Relaxed structures from a DFT study of a free-standing (110) film of 8 cation layers cut from polar orthorhombic (Pca21) ZrO2; polar axis c, with 3 HCl taken up on each face per 37 Å² cell

They can include metastable forms, forms that only their symmetry keeps from distorting, and reference structures, such as a clean host or a free molecule. Many lattices were held, and may come from another functional. Learned potentials proposed many of the starting structures, and made any amorphous part.

A film (6 Cl, 6 H, 32 O and 16 Zr atoms), relaxed in r2SCAN+rVV10:
60
Lattice="5.0847 0 0 0 7.3097 0 0 0 31.5" pbc="T T F"
Cl 0.87 7.186 6.977
H 0.382 1.945 7.19
Cl 2.718 4.04 7.211
H 4.354 3.1 7.366
O 0.202 2.827 7.581
H 4.3 5.143 8.301
Cl 3.384 0.714 8.674
O 4.91 5.191 9.071
Zr 1.313 3.547 9.336
Zr 1.128 7.043 9.427
O 2.231 5.397 9.732
O 0.699 1.69 10.007
O 3.074 3.181 10.42
Zr 3.764 5.226 11.038
Zr 3.911 1.515 11.154
O 0.005 6.845 11.22
O 0.418 3.982 11.319
O 2.578 7.242 11.35
O 0.038 1.697 12.809
O 2.987 4.725 12.817
Zr 1.316 0.021 13.015
O 2.585 1.954 12.982
Zr 1.241 3.576 13.149
O 0.49 5.55 13.621
O 3.07 7.047 14.181
Zr 3.812 1.706 14.689
Zr 3.812 5.255 14.796
O 5.08 3.39 14.866
O 0.542 0.601 15.003
O 2.541 3.576 15.057
O 5.082 5.527 16.447
O 3.084 1.192 16.5
O 2.538 5.713 16.636
Zr 1.27 3.847 16.707
Zr 1.27 0.087 16.813
O 0.527 2.056 17.32
O 3.036 3.553 17.878
Zr 3.784 5.526 18.354
Zr 3.858 1.771 18.487
O 0.043 7.15 18.52
O 2.581 0.094 18.694
O 0.448 4.379 18.686
O 0.032 1.862 20.155
O 2.962 5.118 20.184
Zr 1.368 0.28 20.347
O 2.545 2.258 20.28
Zr 1.221 3.879 20.467
O 0.531 5.925 21.082
O 3.239 0.103 21.493
O 4.773 3.708 21.772
Zr 3.67 2.06 22.072
Zr 3.856 5.556 22.167
O 2.368 3.913 22.431
Cl 0.841 1.085 22.829
H 1.76 3.959 23.202
O 2.742 6.276 23.92
H 1.808 6.005 24.134
Cl 0.174 5.067 24.294
H 2.923 7.158 24.311
Cl 3.412 1.918 24.523

A film (6 Cl, 6 H, 32 O and 16 Zr atoms), relaxed in r2SCAN+rVV10:
60
Lattice="5.0847 0 0 0 7.3097 0 0 0 32.1" pbc="T T F"
H 4.327 5.659 6.981
O 3.716 5.13 7.515
H 2.854 5.577 7.455
Cl 1.049 7.018 7.528
Cl 1.2 3.188 7.732
H 4.369 5.207 8.829
Cl 3.454 0.771 9.255
O 4.912 5.243 9.726
Zr 1.129 7.062 9.997
Zr 1.268 3.598 10.064
O 2.298 5.418 10.177
O 0.674 1.712 10.609
O 3.072 3.222 11.037
Zr 3.743 5.283 11.603
Zr 3.896 1.526 11.75
O 0.006 6.873 11.833
O 2.558 7.239 11.907
O 0.387 4.036 11.974
O 0.028 1.724 13.404
O 2.975 4.761 13.41
Zr 1.303 0.044 13.609
O 2.574 1.965 13.566
Zr 1.244 3.603 13.775
O 0.496 5.581 14.251
O 3.073 7.075 14.763
Zr 3.805 1.725 15.281
Zr 3.802 5.281 15.386
O 5.071 3.415 15.475
O 0.546 0.637 15.597
O 2.534 3.593 15.653
O 5.07 5.56 17.046
O 3.086 1.209 17.094
O 2.526 5.739 17.225
Zr 1.258 3.879 17.306
Zr 1.26 0.115 17.411
O 0.527 2.083 17.924
O 3.03 3.58 18.47
Zr 3.773 5.555 18.946
Zr 3.85 1.798 19.084
O 0.032 7.179 19.12
O 2.571 0.121 19.288
O 0.441 4.41 19.282
O 0.022 1.894 20.753
O 2.955 5.147 20.779
Zr 1.358 0.311 20.943
O 2.536 2.288 20.874
Zr 1.213 3.909 21.064
O 0.525 5.955 21.681
O 3.231 0.134 22.088
O 4.765 3.739 22.37
Zr 3.661 2.093 22.668
Zr 3.848 5.59 22.765
O 2.36 3.946 23.028
Cl 0.834 1.118 23.424
H 1.751 3.992 23.798
O 2.737 6.31 24.521
H 1.804 6.04 24.734
Cl 0.168 5.1 24.89
H 2.918 7.193 24.91
Cl 3.407 1.951 25.119

A film (6 Cl, 6 H, 32 O and 16 Zr atoms), relaxed in r2SCAN+rVV10:
60
Lattice="5.0847 0 0 0 7.3097 0 0 0 31.8" pbc="T T F"
H 3.159 5.9 7.018
H 3.079 4.375 7.07
O 3.705 5.112 7.164
Cl 1.016 7.029 7.227
Cl 1.236 3.155 7.392
H 4.401 5.174 8.472
Cl 3.458 0.75 8.93
O 4.915 5.208 9.384
Zr 1.131 7.043 9.642
Zr 1.273 3.581 9.755
O 2.297 5.399 9.861
O 0.676 1.695 10.274
O 3.077 3.201 10.708
Zr 3.75 5.271 11.274
Zr 3.903 1.501 11.424
O 0.013 6.854 11.5
O 0.394 4.016 11.646
O 2.57 7.22 11.587
O 0.038 1.705 13.075
O 2.984 4.74 13.08
O 2.583 1.945 13.239
Zr 1.311 0.022 13.277
Zr 1.254 3.582 13.45
O 0.505 5.559 13.922
O 3.08 7.055 14.436
Zr 3.813 1.704 14.951
O 5.079 3.394 15.148
Zr 3.81 5.262 15.056
O 0.552 0.615 15.267
O 2.541 3.572 15.322
O 5.078 5.538 16.716
O 3.093 1.187 16.764
O 2.534 5.715 16.894
Zr 1.265 3.855 16.978
Zr 1.268 0.091 17.08
O 0.535 2.059 17.593
O 3.039 3.557 18.137
Zr 3.782 5.531 18.614
Zr 3.856 1.774 18.75
O 0.041 7.155 18.789
O 2.579 0.095 18.956
O 0.45 4.386 18.95
O 0.03 1.869 20.42
O 2.965 5.119 20.447
O 2.544 2.262 20.539
Zr 1.365 0.285 20.609
Zr 1.221 3.884 20.733
O 0.534 5.928 21.348
O 3.241 0.107 21.752
O 4.774 3.712 22.038
Zr 3.67 2.064 22.331
Zr 3.855 5.561 22.429
O 2.369 3.916 22.694
Cl 0.843 1.09 23.089
H 1.761 3.961 23.466
O 2.74 6.281 24.179
H 1.807 6.008 24.394
Cl 0.172 5.074 24.557
H 2.921 7.162 24.572
Cl 3.414 1.92 24.782
